Relaxed structures from a DFT study of gaseous IrCl3(OH); name: trichloro(hydroxo)iridium

They can include metastable forms and fragments. An ion may have rearranged or come apart. Learned potentials proposed many of the starting structures.

The neutral form of IrCl3(OH) (3 Cl, 1 H, 1 Ir and 1 O atoms, quartet), relaxed in ωB97X-D3(BJ):
6
pbc="F F F"
Ir 0.127 -0.349 0.131
Cl -0.148 -2.503 0.561
Cl -1.967 -0.202 -0.643
Cl 2.203 -0.314 0.857
O 0.29 1.488 -0.261
H -0.505 1.88 -0.645

The cation of IrCl3(OH) (3 Cl, 1 H, 1 Ir and 1 O atoms, charge +1, singlet), relaxed in ωB97X-D3(BJ):
6
pbc="F F F"
Ir 0.17 -0.174 -0.436
Cl -0.608 -0.901 1.489
Cl -1.328 -1.056 -1.676
Cl 2.075 -1.132 -0.323
O 0.025 1.566 0.022
H -0.335 1.697 0.924

The anion of IrCl3(OH) (3 Cl, 1 H, 1 Ir and 1 O atoms, charge -1, triplet), relaxed in ωB97X-D3(BJ):
6
pbc="F F F"
Ir 0.109 -0.322 0.123
Cl -0.103 -2.563 0.593
Cl -2.006 -0.208 -0.743
Cl 2.222 -0.306 0.95
O 0.303 1.552 -0.262
H -0.525 1.846 -0.661
